Relaxed structures: C2/c LiTa3O8(110) on Pnma Ca2Si(001)

1 cell of LiTa3O8(110) on 1 of Ca2Si(001), with [001] along [010]; the film is strained by +2.3% and −4.4% in the plane and +1.1% along its normal. The learned potential PET-MAD placed the film on the substrate, for up to three pairs of terminations. DFT then relaxed up to 6 Å on each side of the interface, with the rest of the substrate held and the rest of the film rigid, and the same atoms of each slab alone.

The interface (20 Ca, 6 Li, 48 O, 10 Si and 18 Ta atoms), relaxed in r2SCAN+rVV10:
102
Lattice="4.809 0 0 0 7.5898 0 0 0 60.48" pbc="T T F"
Ca 3.606 3.542 7.65
Si 1.2 1.941 8.28
Ca 1.194 6.577 8.295
Ca 3.605 1.074 9.769
Si 3.599 5.679 9.924
Ca 1.201 3.678 10.673
Ca 1.206 7.482 11.942
Si 3.607 1.921 12.614
Ca 3.607 4.967 12.875
Ca 1.202 2.623 14.227
Si 1.202 5.669 14.487
Ca 3.607 0.145 15.158
Ca 3.607 3.94 16.443
Si 1.202 1.874 17.113
Ca 1.202 6.418 17.374
Ca 3.607 1.172 18.726
Si 3.607 5.716 18.986
Ca 1.202 3.65 19.657
Ca 1.202 7.444 20.942
Si 3.607 1.921 21.613
Ca 3.607 4.967 21.873
Ca 1.202 2.623 23.225
Si 1.202 5.669 23.486
Ca 3.615 0.125 24.199
Ca 3.613 3.863 25.465
Si 1.15 1.834 26.091
Ca 1.205 6.403 26.41
Ca 3.539 0.987 27.821
Si 3.63 5.585 27.889
Ca 1.307 3.79 28.667
O 2.801 2.209 29.561
Li 3.884 5.668 30.593
O 0.244 3.59 30.78
Ta 3.505 2.508 31.196
O 4.487 0.866 31.422
O 2.659 4.36 31.454
O 0.495 6.033 32.2
O 1.951 1.982 32.344
Ta 1.085 4.264 32.486
Ta 1.036 0.31 32.686
O 4.345 3.18 33.266
O 2.674 7.085 33.327
O 1.915 4.216 34.192
O 0.224 0.51 34.336
Ta 3.472 3.353 35.03
O 4.227 5.284 35.13
Ta 3.471 6.981 35.085
O 2.63 1.598 35.195
O 0.215 2.736 36.012
O 1.89 6.833 36.051
Li 1.046 5.007 36.35
Ta 1.07 1.059 36.387
O 4.281 0.119 36.771
O 2.693 3.902 36.856
O 1.761 1.288 38.1
O 0.17 5.072 38.185
Li 3.406 0.179 38.612
Ta 3.384 4.127 38.571
O 4.239 2.45 38.946
O 2.566 5.943 38.909
O 1.822 3.592 39.746
O 0.243 7.511 39.781
Ta 1.006 1.859 39.921
Ta 0.955 5.81 39.892
O 4.216 4.716 40.634
O 2.567 0.977 40.701
O 1.814 5.73 41.601
O 0.163 1.995 41.669
Ta 3.425 0.9 42.411
Ta 3.377 4.853 42.384
O 4.138 6.789 42.523
O 2.561 3.119 42.558
O 1.817 0.765 43.398
O 0.143 4.258 43.359
Ta 0.998 2.581 43.734
Li 0.973 6.529 43.697
O 4.209 1.641 44.118
O 2.621 5.424 44.203
O 1.689 2.811 45.447
O 0.097 6.594 45.532
Ta 3.312 5.649 45.918
Li 3.333 1.701 45.959
O 4.166 3.972 46.293
O 2.493 7.465 46.256
O 0.161 1.415 47.144
O 1.756 5.138 47.128
Ta 0.915 7.326 47.223
Ta 0.913 3.372 47.341
O 4.154 6.197 47.935
O 2.433 2.517 48.132
O 4.76 3.525 48.966
O 1.661 7.258 49.023
Ta 3.343 6.325 49.596
Ta 3.25 2.479 49.924
O 2.38 4.761 50.015
O 3.789 0.666 50.08
Li 0.794 0.527 50.668
O 1.603 2.338 50.807
O 4.736 5.933 50.808
Ta 0.85 4.206 51.293
O 4.038 3.203 51.495
O 1.445 4.579 52.859

The strained slab of C2/c LiTa3O8(110) alone (6 Li, 48 O and 18 Ta atoms), relaxed in r2SCAN+rVV10:
72
Lattice="4.809 0 0 0 7.5898 0 0 0 38.4" pbc="T T F"
O 2.89 2.134 7.499
O 0.327 3.473 8.86
Ta 3.508 2.485 9.06
O 4.422 0.755 9.539
O 2.751 4.356 9.556
Li 3.561 6.167 9.648
O 1.974 1.929 10.34
O 0.554 6.019 10.277
Ta 1.105 4.209 10.438
Ta 1.015 0.356 10.741
O 2.691 7.014 11.329
O 4.404 3.165 11.393
O 1.924 4.165 12.221
O 0.216 0.494 12.406
Ta 3.449 3.327 13.027
Ta 3.447 6.964 13.124
O 2.616 1.553 13.226
O 4.202 5.282 13.205
O 0.199 2.719 14.061
O 1.874 6.815 14.099
Ta 1.054 1.041 14.435
Li 1.03 4.989 14.399
O 4.265 0.102 14.819
O 2.677 3.884 14.905
O 1.745 1.271 16.149
O 0.154 5.054 16.233
Ta 3.368 4.11 16.619
Li 3.389 0.161 16.661
O 4.222 2.433 16.995
O 2.549 5.925 16.958
O 1.806 3.575 17.795
O 0.227 7.494 17.829
Ta 0.939 5.793 17.941
Ta 0.989 1.842 17.97
O 2.551 0.959 18.75
O 4.2 4.698 18.682
O 1.798 5.712 19.65
O 0.147 1.978 19.718
Ta 3.361 4.835 20.433
Ta 3.409 0.883 20.46
O 2.544 3.102 20.607
O 4.122 6.771 20.572
O 1.801 0.748 21.446
O 0.126 4.241 21.408
Li 0.957 6.512 21.746
Ta 0.982 2.563 21.782
O 4.192 1.624 22.166
O 2.604 5.407 22.252
O 1.672 2.793 23.496
O 0.081 6.576 23.581
Li 3.317 1.684 24.008
Ta 3.295 5.632 23.966
O 4.15 3.955 24.342
O 2.477 7.447 24.305
O 0.145 1.397 25.192
O 1.74 5.12 25.176
Ta 0.898 7.308 25.272
Ta 0.896 3.355 25.389
O 4.138 6.179 25.983
O 2.417 2.499 26.181
O 4.743 3.507 27.015
O 1.645 7.24 27.071
Ta 3.326 6.308 27.645
Ta 3.234 2.461 27.973
O 3.772 0.648 28.129
O 2.363 4.743 28.064
Li 0.778 0.51 28.717
O 1.586 2.32 28.855
O 4.719 5.916 28.857
Ta 0.833 4.189 29.342
O 4.022 3.185 29.544
O 1.429 4.562 30.908

The interface (20 Ca, 6 Li, 48 O, 10 Si and 18 Ta atoms), relaxed in r2SCAN+rVV10:
102
Lattice="4.809 0 0 0 7.5898 0 0 0 60.48" pbc="T T F"
Ca 3.606 3.542 7.532
Si 1.2 1.941 8.162
Ca 1.194 6.577 8.177
Ca 3.605 1.074 9.651
Si 3.599 5.679 9.806
Ca 1.201 3.678 10.555
Ca 1.206 7.482 11.824
Si 3.607 1.921 12.496
Ca 3.607 4.967 12.757
Ca 1.202 2.623 14.109
Si 1.202 5.669 14.369
Ca 3.607 0.145 15.04
Ca 3.607 3.94 16.325
Si 1.202 1.874 16.996
Ca 1.202 6.418 17.256
Ca 3.607 1.172 18.608
Si 3.607 5.716 18.869
Ca 1.202 3.65 19.539
Ca 1.202 7.444 20.824
Si 3.607 1.921 21.495
Ca 3.607 4.967 21.755
Ca 1.202 2.623 23.107
Si 1.202 5.669 23.368
Ca 3.602 0.128 24.07
Ca 3.607 3.827 25.339
Si 1.256 1.807 25.957
Ca 1.21 6.367 26.317
Ca 3.681 1.071 27.693
Si 3.601 5.489 27.786
Ca 1.132 3.825 28.693
O 4.733 1.975 29.473
Li 3.238 6.5 30.026
O 2.129 0.487 30.727
Ta 0.571 1.518 31.102
O 1.584 3.218 31.267
O 4.475 7.347 31.403
O 2.456 5.662 32.154
O 3.838 2.128 32.276
Ta 2.928 7.452 32.481
Ta 2.906 3.785 32.589
O 1.391 0.953 33.21
O 4.56 4.562 33.277
O 3.79 7.486 34.172
O 2.115 3.589 34.259
Ta 0.544 0.752 34.983
Ta 0.547 4.702 35.008
O 1.301 6.406 35.05
O 4.522 2.502 35.15
O 2.104 1.365 35.953
O 3.779 4.858 35.991
Ta 2.96 3.042 36.327
Li 2.935 6.684 36.29
O 1.361 3.982 36.711
O 4.582 0.199 36.797
O 3.65 2.812 38.041
O 2.059 6.619 38.125
Ta 0.464 7.564 38.511
Li 0.486 3.922 38.553
O 4.455 5.748 38.849
O 1.319 1.651 38.886
O 3.711 0.508 39.687
O 2.132 4.18 39.721
Ta 2.845 5.88 39.833
Ta 2.895 2.242 39.861
O 4.457 3.124 40.641
O 1.296 6.975 40.574
O 3.703 5.961 41.542
O 2.053 2.106 41.61
Ta 0.457 6.838 42.325
Ta 0.506 3.201 42.352
O 4.45 0.982 42.499
O 1.218 4.902 42.463
O 3.707 3.336 43.338
O 2.032 7.432 43.3
Li 2.863 5.162 43.637
Ta 2.887 1.52 43.674
O 1.289 2.46 44.058
O 4.51 6.267 44.144
O 3.578 1.29 45.388
O 1.987 5.097 45.472
Li 0.414 2.4 45.9
Ta 0.392 6.041 45.858
O 1.246 0.129 46.233
O 4.383 4.226 46.197
O 3.644 6.58 47.045
O 2.042 2.655 47.089
Ta 2.795 4.347 47.161
Ta 2.788 0.722 47.274
O 1.239 5.485 47.884
O 4.33 1.576 48.087
O 3.573 4.462 48.883
O 1.87 0.555 48.961
Ta 0.438 5.268 49.549
Ta 0.349 1.642 49.83
O 0.859 3.417 50.018
O 4.254 6.844 49.969
O 3.559 1.652 50.762
O 1.749 5.822 50.818
Ta 2.759 7.455 51.156
O 1.138 0.862 51.489
O 3.391 7.212 52.813
Li 0.272 0.244 52.972

The strained slab of C2/c LiTa3O8(110) alone (6 Li, 48 O and 18 Ta atoms), relaxed in r2SCAN+rVV10:
72
Lattice="4.809 0 0 0 7.5898 0 0 0 38.4" pbc="T T F"
Li 3.072 1.232 7.293
O 4.747 1.877 7.489
O 2.198 0.637 8.795
Ta 0.577 1.628 9.143
O 1.587 3.26 9.47
O 4.585 7.426 9.534
O 3.885 2.227 10.331
O 2.469 5.673 10.284
Ta 2.988 7.449 10.464
Ta 2.902 3.822 10.732
O 1.456 0.938 11.33
O 4.575 4.615 11.404
O 3.816 7.513 12.203
O 2.115 3.593 12.398
Ta 0.553 0.755 13.029
Ta 0.547 4.718 13.124
O 4.52 2.499 13.248
O 1.3 6.414 13.195
O 2.1 1.358 14.059
O 3.775 4.851 14.098
Ta 2.955 3.035 14.434
Li 2.931 6.677 14.397
O 1.357 3.975 14.818
O 4.578 0.192 14.903
O 3.646 2.805 16.147
O 2.055 6.612 16.232
Ta 0.46 7.556 16.618
Li 0.482 3.915 16.659
O 1.315 1.644 16.993
O 4.451 5.741 16.956
O 3.707 0.501 17.793
O 2.128 4.173 17.828
Ta 2.84 5.873 17.939
Ta 2.891 2.235 17.968
O 4.452 3.117 18.748
O 1.292 6.968 18.68
O 3.699 5.954 19.648
O 2.048 2.099 19.716
Ta 0.453 6.831 20.431
Ta 0.501 3.194 20.458
O 4.446 0.975 20.605
O 1.214 4.895 20.57
O 3.702 3.329 21.445
O 2.027 7.425 21.406
Li 2.858 5.154 21.744
Ta 2.883 1.513 21.781
O 1.284 2.453 22.165
O 4.506 6.26 22.25
O 3.574 1.283 23.494
O 1.982 5.09 23.579
Li 0.409 2.393 24.006
Ta 0.388 6.034 23.965
O 1.242 0.121 24.34
O 4.378 4.219 24.303
O 2.038 2.647 25.195
O 3.639 6.572 25.152
Ta 2.791 4.34 25.268
Ta 2.784 0.715 25.381
O 1.235 5.478 25.991
O 4.326 1.569 26.194
O 3.569 4.455 26.989
O 1.865 0.548 27.067
Ta 0.433 5.261 27.655
Ta 0.344 1.635 27.936
O 0.855 3.41 28.125
O 4.249 6.837 28.076
O 3.555 1.645 28.868
O 1.745 5.815 28.925
Ta 2.755 7.448 29.262
O 1.134 0.855 29.595
O 3.387 7.205 30.92
Li 0.268 0.237 31.079
